Relaxed point defects in KCuHfTe3 (Cmcm)

Each is one defect in a periodic cell, named by the atoms that it adds and removes. Nearby atoms may have rearranged, and its site needn't be the most stable one. Unless it was free, the lattice is the bulk crystal's, which may come from another functional.

Hf in place of one Te atom (Cu8Hf9K8Te23, charge +2, atomic moments summing to 1.5 μB), relaxed in r2SCAN+rVV10:
48
Lattice="6.156 7.7072 0 4.104 0 10.8404 10.2601 -7.7072 0" pbc="T T T"
Hf 12.704 0.266 0.221
Hf 7.836 0.116 0.255
Te 6.09 -2.028 0.634
Te 14.361 -1.934 0.639
Te 8.169 5.759 0.648
Cu 10.29 -0.582 1.93
Te 10.281 -6.656 2.693
K 8.249 -3.783 2.7
K 12.291 -3.811 2.727
Te 4.085 1.031 2.719
Cu 6.158 -0.579 2.798
Cu 14.329 -0.491 2.81
K 6.16 3.819 2.776
K 10.213 3.858 2.785
Cu 2.056 -0.565 2.874
Te 8.258 0.991 2.852
Te 12.245 1.081 2.85
Te 10.285 -1.885 4.684
Te 6.161 -2.06 4.917
Te 14.341 -2.023 4.888
Te 8.166 5.653 4.949
Hf 4.1 -0.097 5.303
Hf 16.372 -0.039 5.263
Hf 12.327 -0.043 5.517
Hf 8.225 -0.099 5.555
Te 14.341 1.964 5.926
Te 6.178 1.843 5.986
Te 12.273 -5.92 6.071
Te 10.264 1.867 6.127
K 14.388 -3.998 7.739
Cu 14.324 0.341 7.832
K 10.239 -4.002 8.066
K 8.187 3.84 8.069
Te 10.296 6.634 8.133
Te 8.216 -1.179 8.205
Te 16.487 -1.048 8.249
Cu 6.239 0.493 8.21
K 12.305 3.756 8.221
Te 12.264 -1.183 8.275
Cu 10.205 0.483 8.307
Cu 18.572 0.572 8.408
Hf 14.422 -1.245 10.24
Te 14.34 1.642 10.228
Te 12.541 -5.465 10.343
Te 6.163 2.023 10.276
Te 10.101 2.08 10.333
Hf 4.159 0.007 10.717
Hf 8.12 -0.004 10.817

Hf in place of one Te atom (Cu8Hf9K8Te23, charge +4), loosely relaxed in r2SCAN+rVV10:
48
Lattice="6.156 7.7072 0 4.104 0 10.8404 10.2601 -7.7072 0" pbc="T T T"
Hf 4.27 0.065 0.002
Hf 8.258 0.073 0.169
Te 6.298 -1.952 0.476
Te 10.431 -1.912 0.581
Te 14.365 -1.847 0.747
Te 8.262 5.858 0.727
Cu 12.413 -1.29 2.509
Cu 6.234 -0.551 2.641
K 10.313 4.022 2.633
K 8.29 -3.583 2.677
Cu 10.097 -0.481 2.712
Te 4.145 0.974 2.721
Te 12.251 1.309 2.68
K 6.111 3.808 2.685
Cu 7.225 7.333 2.743
K 11.921 -4.54 2.825
Hf 14.823 0.114 2.774
Te 8.212 1.158 2.76
Te 14.416 -1.86 4.717
Te 8.31 5.805 4.719
Te 10.469 -1.921 4.823
Te 6.34 -1.947 4.853
Hf 4.335 0.002 5.35
Hf 8.332 0.038 5.535
Hf 16.795 0.015 5.544
Te 14.661 1.929 5.524
Hf 12.336 0.085 5.594
Te 10.366 2.068 5.943
Te 6.279 1.978 6.046
Te 12.528 -5.728 6.124
Cu 14.58 0.628 7.823
Cu 10.33 0.587 8.039
K 12.424 3.876 8.03
K 10.422 -3.823 8.069
Te 16.553 -1.053 8.125
K 8.317 3.844 8.129
Te 10.346 6.632 8.128
K 14.47 -3.838 8.241
Te 8.324 -1.06 8.165
Te 12.488 -0.917 8.168
Cu 6.241 0.533 8.202
Cu 18.584 0.574 8.383
Te 14.438 2.028 10.104
Te 10.378 2.011 10.248
Te 6.285 2.028 10.32
Te 12.536 -5.766 10.649
Hf 4.388 -0.005 10.693
Hf 16.397 0.154 10.69

Hf in place of one Te atom (Cu8Hf9K8Te23, charge +3, atomic moments summing to 0.8 μB), loosely relaxed in r2SCAN+rVV10:
48
Lattice="6.156 7.7072 0 4.104 0 10.8404 10.2601 -7.7072 0" pbc="T T T"
Hf 7.808 0.149 0.31
Hf 12.726 0.275 0.264
Te 6.09 -2.011 0.641
Te 8.163 5.751 0.645
Te 14.381 -1.915 0.66
Cu 10.291 -0.595 1.896
Te 10.284 -6.634 2.676
K 8.244 -3.777 2.703
K 12.305 -3.809 2.738
Te 4.087 1.04 2.723
Cu 6.162 -0.567 2.805
Cu 14.32 -0.473 2.828
Te 12.235 1.097 2.847
K 6.158 3.814 2.796
K 10.201 3.877 2.795
Cu 2.06 -0.559 2.866
Te 8.267 0.995 2.857
Te 10.29 -1.898 4.681
Te 6.161 -2.065 4.911
Te 14.343 -1.991 4.928
Te 8.141 5.67 4.958
Hf 16.394 0 5.195
Hf 4.112 -0.105 5.297
Hf 12.304 -0.035 5.482
Hf 8.226 -0.105 5.59
Te 14.336 1.952 5.926
Te 6.187 1.836 5.979
Te 12.267 -5.915 6.06
Te 10.256 1.875 6.138
K 14.388 -4.031 7.729
Cu 14.338 0.271 7.781
K 10.223 -4.017 8.04
K 8.197 3.826 8.059
Te 10.299 6.628 8.133
Te 8.213 -1.197 8.212
Cu 6.245 0.495 8.209
K 12.294 3.756 8.212
Cu 10.189 0.481 8.292
Te 12.245 -1.201 8.354
Te 16.525 -1.073 8.354
Cu 18.593 0.589 8.376
Hf 14.409 -1.241 10.164
Te 14.341 1.608 10.199
Te 12.516 -5.467 10.33
Te 6.159 2.033 10.273
Te 10.114 2.071 10.329
Hf 4.179 0.004 10.694
Hf 8.107 -0.008 10.831

Hf in place of one Te atom (Cu8Hf9K8Te23, charge +1, atomic moments summing to 0.6 μB), relaxed in r2SCAN+rVV10:
48
Lattice="6.156 7.7072 0 4.104 0 10.8404 10.2601 -7.7072 0" pbc="T T T"
Hf 12.716 0.277 0.216
Hf 7.823 0.079 0.252
Te 6.051 -2.042 0.645
Te 14.375 -1.917 0.642
Te 8.168 5.747 0.654
Cu 10.288 -0.575 1.916
Te 10.284 -6.64 2.705
K 8.237 -3.771 2.675
K 12.282 -3.78 2.669
Te 4.08 1.047 2.73
K 6.158 3.83 2.74
Cu 6.136 -0.582 2.803
Cu 14.343 -0.483 2.817
K 10.199 3.846 2.76
Cu 2.056 -0.556 2.866
Te 8.243 0.982 2.852
Te 12.244 1.073 2.858
Te 10.281 -1.904 4.701
Te 6.149 -2.065 4.919
Te 14.343 -2.028 4.887
Te 8.165 5.657 4.942
Hf 4.098 -0.093 5.312
Hf 16.371 -0.036 5.271
Hf 12.317 -0.053 5.517
Hf 8.221 -0.101 5.555
Te 14.333 1.964 5.932
Te 6.183 1.852 5.977
Te 12.267 -5.917 6.082
Te 10.266 1.868 6.123
K 14.392 -4.016 7.755
Cu 14.326 0.339 7.83
K 10.227 -4.02 8.108
K 8.2 3.84 8.087
Te 10.3 6.643 8.13
Te 8.225 -1.175 8.203
Te 16.487 -1.062 8.25
Cu 6.248 0.5 8.204
Te 12.276 -1.203 8.271
Cu 10.23 0.474 8.297
K 12.306 3.764 8.254
Cu 18.564 0.566 8.427
Hf 14.428 -1.258 10.23
Te 14.328 1.635 10.217
Te 12.547 -5.454 10.349
Te 6.172 2.043 10.267
Te 10.117 2.078 10.318
Hf 4.208 0.023 10.724
Hf 8.121 0.006 10.827

Hf in place of one K atom (Cu8Hf9K7Te24, charge +3), loosely relaxed in r2SCAN+rVV10:
48
Lattice="6.156 7.7072 0 4.104 0 10.8404 10.2601 -7.7072 0" pbc="T T T"
Hf 12.319 -0.09 0.17
Hf 16.276 0.004 0.172
Te 10.227 -2.049 0.548
Te 14.384 -2.089 0.561
Te 6.092 -1.969 0.608
Te 8.302 5.68 0.618
K 8.111 -3.872 2.647
Cu 14.188 -0.605 2.636
K 12.287 -3.919 2.682
Hf 4.129 -1.751 2.698
Cu 10.237 -0.616 2.692
Cu 6.629 -0.484 2.695
Te 4.094 0.926 2.693
Te 12.234 1.056 2.747
Te 8.434 1.225 2.655
K 6.205 3.808 2.748
Cu 7.857 7.185 2.704
Te 10.066 -6.644 2.775
Te 6.125 -1.978 4.772
Te 10.271 -2.048 4.833
Te 14.401 -2.014 4.83
Te 8.344 5.685 4.808
Hf 8.37 0.032 5.232
Hf 12.319 -0.083 5.443
Hf 16.329 -0.035 5.592
Hf 4.136 0.043 5.762
Te 12.32 -5.786 5.917
Te 6.224 1.905 5.938
Te 10.317 1.93 5.991
Te 14.351 1.922 5.992
Te 8.191 -1.141 7.992
Cu 18.491 0.462 8.026
K 10.285 -3.949 8.104
K 14.365 -3.913 8.064
Cu 14.319 0.444 8.091
Cu 6.144 0.497 8.115
Cu 10.203 0.493 8.143
K 8.204 3.748 8.12
Te 12.273 -1.129 8.162
Te 16.424 -1.123 8.164
K 12.328 3.733 8.163
Te 10.275 6.558 8.243
Te 12.301 -5.823 10.24
Te 14.446 1.898 10.236
Te 6.104 1.9 10.294
Te 10.281 1.918 10.301
Hf 8.186 0.047 10.478
Hf 12.45 0.022 10.79

Hf in place of one K atom (Cu8Hf9K7Te24, charge +1), loosely relaxed in r2SCAN+rVV10:
48
Lattice="6.156 7.7072 0 4.104 0 10.8404 10.2601 -7.7072 0" pbc="T T T"
Hf 12.331 -0.079 0.114
Hf 16.342 -0.024 0.149
Te 14.368 -2.067 0.582
Te 6.124 -1.96 0.613
Te 10.248 -2.031 0.566
Te 8.244 5.693 0.645
Te 10.082 -6.593 2.748
K 12.295 -3.882 2.686
K 8.125 -3.824 2.669
Hf 4.134 -1.65 2.712
Cu 10.283 -0.596 2.715
Cu 14.228 -0.578 2.669
Cu 6.631 -0.456 2.695
Te 4.114 0.989 2.699
Te 12.263 1.077 2.722
Te 8.446 1.227 2.66
Cu 7.821 7.202 2.725
K 6.209 3.815 2.753
Te 6.157 -1.968 4.768
Te 10.279 -2.045 4.834
Te 14.377 -2.022 4.826
Te 8.269 5.708 4.811
Hf 8.329 0.014 5.244
Hf 12.331 -0.075 5.395
Hf 16.364 -0.054 5.534
Hf 4.112 -0.01 5.689
Te 12.315 -5.772 5.94
Te 6.186 1.909 5.971
Te 10.304 1.902 6.006
Te 14.358 1.906 5.983
Te 8.188 -1.167 8.02
Cu 18.492 0.449 8.034
K 10.271 -3.964 8.115
K 14.35 -3.931 8.086
Te 12.284 -1.138 8.146
Te 16.429 -1.142 8.141
Cu 14.338 0.432 8.092
Cu 6.13 0.456 8.119
K 8.208 3.725 8.115
Cu 10.207 0.464 8.165
K 12.321 3.711 8.152
Te 10.264 6.527 8.218
Te 12.308 -5.84 10.234
Te 14.419 1.881 10.233
Te 6.122 1.906 10.268
Te 10.261 1.914 10.3
Hf 8.177 -0.02 10.546
Hf 12.412 -0.012 10.783

Hf in place of one K atom (Cu8Hf9K7Te24, charge +2, atomic moments summing to 0.6 μB), loosely relaxed in r2SCAN+rVV10:
48
Lattice="6.156 7.7072 0 4.104 0 10.8404 10.2601 -7.7072 0" pbc="T T T"
Hf 12.329 -0.084 0.163
Hf 16.31 -0.017 0.172
Te 14.372 -2.088 0.563
Te 6.105 -1.959 0.609
Te 10.24 -2.045 0.556
Te 8.274 5.684 0.629
Cu 14.208 -0.598 2.636
K 8.114 -3.852 2.65
K 12.287 -3.906 2.69
Hf 4.14 -1.69 2.72
Cu 10.256 -0.601 2.689
Cu 1.701 -0.494 2.699
Cu 6.64 -0.472 2.697
Te 4.109 0.964 2.684
Te 12.252 1.064 2.742
Te 8.441 1.234 2.659
Te 10.072 -6.623 2.764
K 6.202 3.818 2.755
Te 6.152 -1.973 4.778
Te 10.273 -2.038 4.827
Te 14.376 -2.016 4.825
Te 8.284 5.703 4.809
Hf 8.351 0.023 5.245
Hf 12.326 -0.078 5.45
Hf 16.347 -0.055 5.574
Hf 4.119 0.005 5.72
Te 12.314 -5.777 5.928
Te 6.197 1.908 5.954
Te 10.304 1.921 5.992
Te 14.354 1.917 5.993
Te 8.192 -1.16 7.999
Cu 18.497 0.455 8.021
K 10.281 -3.957 8.104
K 14.356 -3.921 8.065
Cu 14.326 0.436 8.088
Cu 6.146 0.473 8.111
Cu 10.199 0.481 8.138
K 8.203 3.743 8.109
Te 12.275 -1.132 8.165
Te 16.43 -1.131 8.162
K 12.325 3.723 8.158
Te 10.273 6.542 8.233
Te 12.302 -5.839 10.239
Te 14.439 1.891 10.234
Te 6.114 1.899 10.278
Te 10.267 1.908 10.296
Hf 8.178 0.011 10.506
Hf 12.444 0.008 10.809

Hf in place of one Cu atom (Cu7Hf9K8Te24, charge +3), loosely relaxed in r2SCAN+rVV10:
48
Lattice="6.156 7.7072 0 4.104 0 10.8404 10.2601 -7.7072 0" pbc="T T T"
Hf 4.026 -0.058 0.14
Te 6.146 -2.014 0.54
Te 14.337 -1.974 0.539
Te 8.183 5.667 0.55
Te 10.266 -1.861 0.609
Te 10.328 -6.639 2.678
K 12.341 -3.828 2.713
Cu 5.907 -0.66 2.695
Cu 2.048 -0.601 2.699
Cu 14.599 -0.648 2.747
Hf 10.251 -0.116 2.724
Te 4.031 1.061 2.732
Te 7.884 1.13 2.687
Te 12.625 1.153 2.723
K 6.073 3.95 2.666
K 10.259 3.88 2.706
K 8.295 -3.729 2.753
Te 10.309 -1.869 4.827
Te 8.219 5.673 4.847
Te 6.152 -2.009 4.873
Te 14.376 -2.003 4.905
Hf 16.494 -0.049 5.268
Hf 4.081 -0.044 5.457
Hf 8.052 -0.003 5.631
Hf 12.528 0.07 5.57
Te 10.268 1.905 5.829
Te 6.105 1.994 5.943
Te 12.31 -5.78 6.024
Te 14.46 1.985 6.047
Cu 6.147 0.507 8.034
Cu 10.294 0.507 8
K 8.186 3.823 8.049
Te 12.32 -1.121 8.13
Te 16.418 -1.052 8.083
K 12.294 3.784 8.098
Te 10.256 6.605 8.13
K 10.254 -3.923 8.235
K 14.395 -3.896 8.151
Te 8.203 -1.093 8.171
Cu 14.319 0.54 8.234
Cu 18.484 0.529 8.223
Te 6.166 1.912 10.229
Te 10.173 1.956 10.182
Te 12.381 -5.692 10.316
Te 14.34 1.915 10.422
Hf 16.568 0.04 10.616
Hf 12.107 0.049 10.696
Hf 10.278 7.659 10.796
